Relaxed structures from a DFT study of CHCHCHCCCHO adsorbed on Mo(110)

They can include metastable forms and reference structures, such as a clean host or a free molecule. Learned potentials proposed many of the starting structures, and made any amorphous part.

A slab (C6H4Mo64O), relaxed in rev-vdW-DF2 with the first 32 atoms held:
75
Lattice="10.9074 0 0 -3.6358 10.2836 0 0 0 22.5" pbc="T T F"
Mo 0 0 6
Mo 2.727 0 6
Mo 5.454 0 6
Mo 8.181 0 6
Mo -0.909 2.571 6
Mo 1.818 2.571 6
Mo 4.545 2.571 6
Mo 7.272 2.571 6
Mo -1.818 5.142 6
Mo 0.909 5.142 6
Mo 3.636 5.142 6
Mo 6.363 5.142 6
Mo -2.727 7.713 6
Mo 0 7.713 6
Mo 2.727 7.713 6
Mo 5.454 7.713 6
Mo 0.909 1.285 8.226
Mo 3.636 1.285 8.226
Mo 6.363 1.285 8.226
Mo 9.089 1.285 8.226
Mo 0 3.856 8.226
Mo 2.727 3.856 8.226
Mo 5.454 3.856 8.226
Mo 8.181 3.856 8.226
Mo -0.909 6.427 8.226
Mo 1.818 6.427 8.226
Mo 4.545 6.427 8.226
Mo 7.272 6.427 8.226
Mo -1.818 8.998 8.226
Mo 0.909 8.998 8.226
Mo 3.636 8.998 8.226
Mo 6.363 8.998 8.226
Mo 1.795 2.564 10.443
Mo 4.523 2.551 10.428
Mo 9.974 2.564 10.433
Mo -2.723 7.72 10.443
Mo 5.478 7.737 10.435
Mo 0.004 0.005 10.463
Mo 8.183 0.005 10.463
Mo 7.258 2.566 10.47
Mo 0.928 5.128 10.47
Mo 3.641 5.144 10.509
Mo 6.351 5.145 10.501
Mo 9.074 5.136 10.481
Mo 0.009 7.701 10.477
Mo 2.738 7.728 10.45
Mo -0.913 10.275 10.456
Mo 1.817 10.279 10.454
Mo 0.916 1.284 12.571
Mo 3.646 1.276 12.585
Mo 6.367 1.267 12.614
Mo 9.09 1.309 12.602
Mo 0.045 3.886 12.623
Mo -0.959 6.505 12.557
Mo -1.825 9.004 12.606
Mo 0.917 9.002 12.621
Mo 3.628 9.027 12.598
Mo 6.376 8.994 12.581
Mo 2.783 3.781 12.716
Mo 5.448 3.774 12.688
Mo 8.29 3.819 12.681
Mo 1.743 6.505 12.742
Mo 4.532 6.504 12.655
Mo 7.236 6.463 12.691
C 1.367 4.688 14.134
C 4.225 5.008 14.229
C 5.632 5.349 14.182
O 7.958 5.107 14.318
H 0.376 4.316 14.584
C 6.721 4.615 14.669
C 1.924 5.746 14.914
C 3.335 5.937 14.869
H 6.692 3.92 15.514
H 3.768 6.712 15.513
H 1.336 6.303 15.651

A slab (C6H4Mo64O), relaxed in rev-vdW-DF2 with the first 32 atoms held:
75
Lattice="10.9074 0 0 -3.6358 10.2836 0 0 0 22.5" pbc="T T F"
Mo 0 0 6
Mo 2.727 0 6
Mo 5.454 0 6
Mo 8.181 0 6
Mo -0.909 2.571 6
Mo 1.818 2.571 6
Mo 4.545 2.571 6
Mo 7.272 2.571 6
Mo -1.818 5.142 6
Mo 0.909 5.142 6
Mo 3.636 5.142 6
Mo 6.363 5.142 6
Mo -2.727 7.713 6
Mo 0 7.713 6
Mo 2.727 7.713 6
Mo 5.454 7.713 6
Mo 0.909 1.285 8.226
Mo 3.636 1.285 8.226
Mo 6.363 1.285 8.226
Mo 9.089 1.285 8.226
Mo 0 3.856 8.226
Mo 2.727 3.856 8.226
Mo 5.454 3.856 8.226
Mo 8.181 3.856 8.226
Mo -0.909 6.427 8.226
Mo 1.818 6.427 8.226
Mo 4.545 6.427 8.226
Mo 7.272 6.427 8.226
Mo -1.818 8.998 8.226
Mo 0.909 8.998 8.226
Mo 3.636 8.998 8.226
Mo 6.363 8.998 8.226
Mo 0.029 0.018 10.449
Mo 2.73 0.025 10.426
Mo 8.2 0.008 10.446
Mo 0.904 5.117 10.419
Mo 3.618 5.124 10.443
Mo 1.817 2.574 10.458
Mo 4.551 2.579 10.464
Mo 7.272 2.571 10.462
Mo 9.995 2.57 10.464
Mo 6.355 5.149 10.459
Mo 9.071 5.151 10.478
Mo 0.001 7.727 10.492
Mo 2.723 7.688 10.467
Mo 5.463 7.712 10.469
Mo 8.17 7.729 10.503
Mo 1.811 10.282 10.467
Mo 0.902 1.26 12.597
Mo 3.618 1.252 12.597
Mo 6.368 1.31 12.613
Mo 9.084 1.289 12.602
Mo 0.024 3.849 12.612
Mo 5.46 3.826 12.611
Mo 2.703 3.898 12.583
Mo 8.178 3.858 12.611
Mo -0.792 6.346 12.577
Mo 4.586 6.348 12.608
Mo 0.832 9.079 12.638
Mo 3.591 9.083 12.63
Mo 1.857 6.419 12.687
Mo -1.861 8.979 12.726
Mo 6.316 9.024 12.666
Mo 7.308 6.372 12.838
O 2.119 8.007 14.133
C -2 7.406 14.179
C 4.456 7.695 14.216
C 5.892 7.675 14.291
H -0.931 7.049 14.453
C 3.348 8.374 14.729
C 8.04 6.691 15.078
C 6.642 6.814 15.141
H 3.258 9.031 15.596
H 8.493 5.93 15.723
H 6.102 6.137 15.814

A slab (C6H4Mo64O), relaxed in rev-vdW-DF2 with the first 32 atoms held:
75
Lattice="10.9074 0 0 -3.6358 10.2836 0 0 0 22.5" pbc="T T F"
Mo 0 0 6
Mo 2.727 0 6
Mo 5.454 0 6
Mo 8.181 0 6
Mo -0.909 2.571 6
Mo 1.818 2.571 6
Mo 4.545 2.571 6
Mo 7.272 2.571 6
Mo -1.818 5.142 6
Mo 0.909 5.142 6
Mo 3.636 5.142 6
Mo 6.363 5.142 6
Mo -2.727 7.713 6
Mo 0 7.713 6
Mo 2.727 7.713 6
Mo 5.454 7.713 6
Mo 0.909 1.285 8.226
Mo 3.636 1.285 8.226
Mo 6.363 1.285 8.226
Mo 9.089 1.285 8.226
Mo 0 3.856 8.226
Mo 2.727 3.856 8.226
Mo 5.454 3.856 8.226
Mo 8.181 3.856 8.226
Mo -0.909 6.427 8.226
Mo 1.818 6.427 8.226
Mo 4.545 6.427 8.226
Mo 7.272 6.427 8.226
Mo -1.818 8.998 8.226
Mo 0.909 8.998 8.226
Mo 3.636 8.998 8.226
Mo 6.363 8.998 8.226
Mo 1.832 2.6 10.405
Mo 4.566 2.583 10.444
Mo 7.28 2.576 10.448
Mo 0.902 5.148 10.449
Mo 3.642 5.151 10.448
Mo 5.461 7.705 10.446
Mo 2.718 0.001 10.496
Mo 5.438 0.009 10.484
Mo 8.189 0.009 10.496
Mo -0.905 2.581 10.462
Mo 6.366 5.14 10.461
Mo 9.078 5.135 10.46
Mo -0.021 7.705 10.454
Mo 2.727 7.712 10.462
Mo 8.169 7.7 10.451
Mo -3.625 10.281 10.509
Mo 3.61 1.405 12.649
Mo 8.165 3.804 12.605
Mo -0.023 3.875 12.611
Mo 2.712 3.876 12.568
Mo 5.46 3.851 12.584
Mo -0.926 6.401 12.597
Mo 1.814 6.395 12.607
Mo 4.537 6.419 12.592
Mo 7.264 6.443 12.598
Mo 3.629 8.919 12.6
Mo 6.277 1.224 12.698
Mo 9 1.303 12.685
Mo 0.906 1.383 12.654
Mo -1.783 8.947 12.738
Mo 0.935 8.861 12.68
Mo 6.383 8.949 12.676
C 2.383 9.863 14.135
C 2.224 0.371 14.156
O 9.435 0.03 14.323
C -2.741 10.164 14.297
C 4.764 0.374 14.367
C -0.222 9.875 14.474
C 10.649 0.592 14.66
H 2.934 9.558 15.044
H 4.822 1.055 15.236
H -0.29 9.208 15.347
H -0.291 1.34 15.46

A slab (C6H4Mo64O), relaxed in rev-vdW-DF2 with the first 32 atoms held:
75
Lattice="10.9074 0 0 -3.6358 10.2836 0 0 0 22.5" pbc="T T F"
Mo 0 0 6
Mo 2.727 0 6
Mo 5.454 0 6
Mo 8.181 0 6
Mo -0.909 2.571 6
Mo 1.818 2.571 6
Mo 4.545 2.571 6
Mo 7.272 2.571 6
Mo -1.818 5.142 6
Mo 0.909 5.142 6
Mo 3.636 5.142 6
Mo 6.363 5.142 6
Mo -2.727 7.713 6
Mo 0 7.713 6
Mo 2.727 7.713 6
Mo 5.454 7.713 6
Mo 0.909 1.285 8.226
Mo 3.636 1.285 8.226
Mo 6.363 1.285 8.226
Mo 9.089 1.285 8.226
Mo 0 3.856 8.226
Mo 2.727 3.856 8.226
Mo 5.454 3.856 8.226
Mo 8.181 3.856 8.226
Mo -0.909 6.427 8.226
Mo 1.818 6.427 8.226
Mo 4.545 6.427 8.226
Mo 7.272 6.427 8.226
Mo -1.818 8.998 8.226
Mo 0.909 8.998 8.226
Mo 3.636 8.998 8.226
Mo 6.363 8.998 8.226
Mo 0.011 0.024 10.441
Mo 4.539 2.547 10.428
Mo -0.907 2.589 10.436
Mo -2.707 7.729 10.429
Mo 2.716 7.681 10.433
Mo 2.731 0.003 10.457
Mo 5.445 0.006 10.46
Mo 1.825 2.575 10.466
Mo 7.276 2.556 10.492
Mo 0.907 5.135 10.465
Mo 3.648 5.128 10.459
Mo 9.082 5.148 10.479
Mo 6.353 5.159 10.475
Mo 0.001 7.711 10.456
Mo 5.466 7.707 10.505
Mo 4.546 10.28 10.477
Mo 0.875 1.26 12.589
Mo 3.674 1.285 12.607
Mo 0.024 3.838 12.6
Mo 8.285 3.832 12.593
Mo 2.73 3.859 12.59
Mo 5.425 3.874 12.604
Mo -0.908 6.429 12.614
Mo 1.813 6.436 12.589
Mo -1.816 8.968 12.605
Mo 0.897 9.009 12.62
Mo 3.519 9.067 12.589
Mo 9.123 1.203 12.71
Mo 6.275 1.411 12.7
Mo 7.33 6.356 12.696
Mo 6.473 8.888 12.659
Mo 4.469 6.471 12.799
C 4.746 9.768 14.126
C 6.019 5.495 14.178
C 5.126 8.383 14.198
O 7.701 1.715 14.342
H 6.199 4.402 14.481
C 8.516 0.713 14.809
C 5.027 6.042 15.063
C 4.59 7.378 15.063
H 9.104 0.926 15.706
H 4.488 5.351 15.721
H 3.76 7.647 15.726

A slab (C6H4Mo64O), relaxed in rev-vdW-DF2 with the first 32 atoms held:
75
Lattice="10.9074 0 0 -3.6358 10.2836 0 0 0 22.5" pbc="T T F"
Mo 0 0 6
Mo 2.727 0 6
Mo 5.454 0 6
Mo 8.181 0 6
Mo -0.909 2.571 6
Mo 1.818 2.571 6
Mo 4.545 2.571 6
Mo 7.272 2.571 6
Mo -1.818 5.142 6
Mo 0.909 5.142 6
Mo 3.636 5.142 6
Mo 6.363 5.142 6
Mo -2.727 7.713 6
Mo 0 7.713 6
Mo 2.727 7.713 6
Mo 5.454 7.713 6
Mo 0.909 1.285 8.226
Mo 3.636 1.285 8.226
Mo 6.363 1.285 8.226
Mo 9.089 1.285 8.226
Mo 0 3.856 8.226
Mo 2.727 3.856 8.226
Mo 5.454 3.856 8.226
Mo 8.181 3.856 8.226
Mo -0.909 6.427 8.226
Mo 1.818 6.427 8.226
Mo 4.545 6.427 8.226
Mo 7.272 6.427 8.226
Mo -1.818 8.998 8.226
Mo 0.909 8.998 8.226
Mo 3.636 8.998 8.226
Mo 6.363 8.998 8.226
Mo 0.008 0.037 10.438
Mo 4.549 2.534 10.443
Mo -0.893 2.601 10.426
Mo 0.9 5.137 10.448
Mo 3.626 5.096 10.433
Mo 2.714 7.678 10.442
Mo 8.164 7.756 10.448
Mo 2.737 0.006 10.458
Mo 5.463 0.003 10.472
Mo 8.2 0.012 10.487
Mo 1.825 2.563 10.466
Mo 7.279 2.57 10.495
Mo 6.339 5.151 10.49
Mo 9.072 5.17 10.478
Mo -0.009 7.717 10.457
Mo 5.453 7.722 10.49
Mo 0.912 1.284 12.582
Mo 3.699 1.279 12.597
Mo 9.147 1.334 12.637
Mo 2.697 3.836 12.572
Mo 0.005 3.873 12.587
Mo 8.218 3.907 12.615
Mo -0.897 6.438 12.604
Mo 1.816 6.407 12.586
Mo 3.501 8.938 12.584
Mo -1.823 9.007 12.588
Mo 0.862 8.992 12.626
Mo 6.382 1.292 12.723
Mo 5.507 3.835 12.658
Mo 4.436 6.334 12.71
Mo 7.325 6.511 12.694
Mo 6.358 9.008 12.719
C 6.906 4.896 14.107
O 7.97 1.005 14.335
C 5.512 7.679 14.279
C 4.796 8.935 14.282
C 5.557 5.169 14.638
C 5.164 10.236 14.675
H 7.587 4.358 14.818
C 5.038 6.503 14.897
H 5.102 4.415 15.302
H 9.506 0.191 15.479
H 4.203 6.576 15.604
